Relaxed structures: Fm-3m TiC(100) on P-4m2 InGaSb2(112) [zincblende (110)]

6 cells of TiC(100) on 1 of InGaSb2(112), with [011] along [1-10]; the film is strained by +2.7% and −2.3% in the plane and +0.1% along its normal. The learned potential PET-MAD placed the film on the substrate, for up to three pairs of terminations. DFT then relaxed up to 6 Å on each side of the interface, with the rest of the substrate held and the rest of the film rigid, and the same atoms of each slab alone.

The interface (36 C, 10 Ga, 10 In, 20 Sb and 36 Ti atoms), relaxed in r2SCAN+rVV10:
112
Lattice="6.2857 0 0 0 8.9621 0 0 0 48" pbc="T T F"
Sb 1.496 8.559 7.265
Sb 1.278 4.318 7.416
In 2.678 1.993 8.108
Ga 2.702 6.405 8.172
In 0.081 8.692 9.741
Ga 0.04 4.2 9.789
Sb 4.767 6.367 9.795
Sb 4.758 2.045 9.95
Sb 1.571 4.149 12.003
Ga 3.143 1.987 12.08
In 3.143 6.468 12.08
Sb 1.571 8.787 12.158
Sb 4.714 1.944 14.243
In 0 4.263 14.321
Ga 0 8.745 14.321
Sb 4.714 6.583 14.398
Sb 1.571 8.702 16.483
In 3.143 2.059 16.561
Sb 1.571 4.378 16.638
Ga 3.143 6.54 16.561
Sb 4.714 6.498 18.724
Ga 0 4.336 18.801
In 0 8.817 18.801
Sb 4.714 2.174 18.878
Ga 3.143 2.132 21.041
Sb 1.571 4.294 20.964
In 3.143 6.613 21.041
Sb 1.571 8.932 21.119
Sb 4.868 6.728 23.189
Ga 6.282 0.018 23.265
Sb 4.629 2.1 23.276
In 0.022 4.326 23.305
Ga 3.189 6.696 25.163
Sb 1.612 8.827 25.381
Sb 1.595 4.596 25.619
In 3.108 2.228 25.685
Sb 4.307 6.596 27.499
In 0.088 8.546 27.691
Sb 4.984 2.303 27.85
Ga 0.145 4.946 27.852
C 0.956 5.231 29.791
C 4.117 2.273 29.914
C 0.97 8.271 29.875
Ti 2.611 6.755 30.01
Ti 2.537 0.782 30.122
C 1.006 2.267 30.063
Ti 2.536 3.759 30.116
C 4.126 5.233 30.084
Ti 5.666 6.764 30.135
C 4.121 8.264 30.074
Ti 5.701 0.781 30.189
Ti 5.69 3.77 30.185
C 2.528 6.753 32.146
C 2.548 0.78 32.173
C 5.684 0.785 32.216
Ti 0.977 2.276 32.235
C 2.542 3.771 32.167
C 5.688 3.767 32.214
Ti 0.977 5.276 32.249
Ti 4.1 5.264 32.225
C 5.708 6.755 32.18
Ti 0.98 8.234 32.241
Ti 4.103 8.249 32.227
Ti 4.124 2.274 32.262
C 4.113 2.276 34.345
C 0.972 5.261 34.34
C 0.972 8.252 34.342
Ti 2.541 0.782 34.375
Ti 5.689 0.778 34.377
C 0.977 2.275 34.364
Ti 2.542 3.768 34.377
Ti 5.687 3.773 34.377
C 4.114 5.267 34.357
Ti 2.547 6.757 34.372
Ti 5.681 6.757 34.376
C 4.114 8.245 34.356
C 2.544 0.78 36.527
C 5.686 0.78 36.527
Ti 0.972 2.277 36.519
Ti 4.114 2.277 36.519
C 2.544 3.767 36.527
C 5.686 3.767 36.527
Ti 0.972 5.264 36.519
Ti 4.114 5.264 36.519
C 2.544 6.755 36.527
C 5.686 6.755 36.527
Ti 0.972 8.252 36.519
Ti 4.114 8.252 36.519
Ti 2.543 0.783 38.66
Ti 5.686 0.783 38.66
C 0.971 2.274 38.678
C 4.114 2.274 38.678
Ti 2.543 3.771 38.66
Ti 5.686 3.771 38.66
C 0.971 5.261 38.678
C 4.114 5.261 38.678
Ti 2.543 6.758 38.66
Ti 5.686 6.758 38.66
C 0.971 8.249 38.678
C 4.114 8.249 38.678
Ti 0.972 2.276 40.747
Ti 4.115 2.276 40.747
Ti 0.972 5.263 40.747
Ti 4.115 5.263 40.747
Ti 0.972 8.25 40.747
Ti 4.115 8.25 40.747
C 2.543 0.781 40.848
C 5.686 0.781 40.848
C 2.543 3.768 40.848
C 5.686 3.768 40.848
C 2.543 6.756 40.848
C 5.686 6.756 40.848

The strained slab of Fm-3m TiC(100) alone (36 C and 36 Ti atoms), relaxed in r2SCAN+rVV10:
72
Lattice="6.2857 0 0 0 8.9621 0 0 0 24" pbc="T T F"
C 0.951 2.327 6.585
C 4.093 2.327 6.585
C 0.951 5.314 6.585
C 4.093 5.314 6.585
C 0.951 8.301 6.585
C 4.093 8.301 6.585
Ti 2.522 0.834 6.679
Ti 5.665 0.834 6.679
Ti 2.522 3.821 6.679
Ti 5.665 3.821 6.679
Ti 2.522 6.808 6.679
Ti 5.665 6.808 6.679
C 2.523 0.833 8.753
C 5.665 0.833 8.753
Ti 0.951 2.328 8.775
Ti 4.094 2.328 8.775
C 2.523 3.821 8.753
C 5.665 3.821 8.753
Ti 0.951 5.315 8.775
Ti 4.094 5.315 8.775
C 2.523 6.808 8.753
C 5.665 6.808 8.753
Ti 0.951 8.302 8.775
Ti 4.094 8.302 8.775
Ti 2.522 0.834 10.923
Ti 5.665 0.834 10.923
C 0.951 2.327 10.912
C 4.094 2.327 10.912
Ti 2.522 3.821 10.923
Ti 5.665 3.821 10.923
C 0.951 5.314 10.912
C 4.094 5.314 10.912
Ti 2.522 6.809 10.923
Ti 5.665 6.809 10.923
C 0.951 8.302 10.912
C 4.094 8.302 10.912
C 2.523 0.831 13.085
C 5.665 0.831 13.085
Ti 0.951 2.329 13.077
Ti 4.093 2.329 13.077
C 2.523 3.819 13.085
C 5.665 3.819 13.085
Ti 0.951 5.316 13.077
Ti 4.093 5.316 13.077
C 2.523 6.806 13.085
C 5.665 6.806 13.085
Ti 0.951 8.303 13.077
Ti 4.093 8.303 13.077
Ti 2.522 0.835 15.219
Ti 5.665 0.835 15.219
C 0.95 2.325 15.236
C 4.093 2.325 15.236
Ti 2.522 3.822 15.219
Ti 5.665 3.822 15.219
C 0.95 5.313 15.236
C 4.093 5.313 15.236
Ti 2.522 6.81 15.219
Ti 5.665 6.81 15.219
C 0.95 8.3 15.236
C 4.093 8.3 15.236
Ti 0.951 2.327 17.305
Ti 4.094 2.327 17.305
Ti 0.951 5.315 17.305
Ti 4.094 5.315 17.305
Ti 0.951 8.302 17.305
Ti 4.094 8.302 17.305
C 2.522 0.833 17.406
C 5.665 0.833 17.406
C 2.522 3.82 17.406
C 5.665 3.82 17.406
C 2.522 6.807 17.406
C 5.665 6.807 17.406
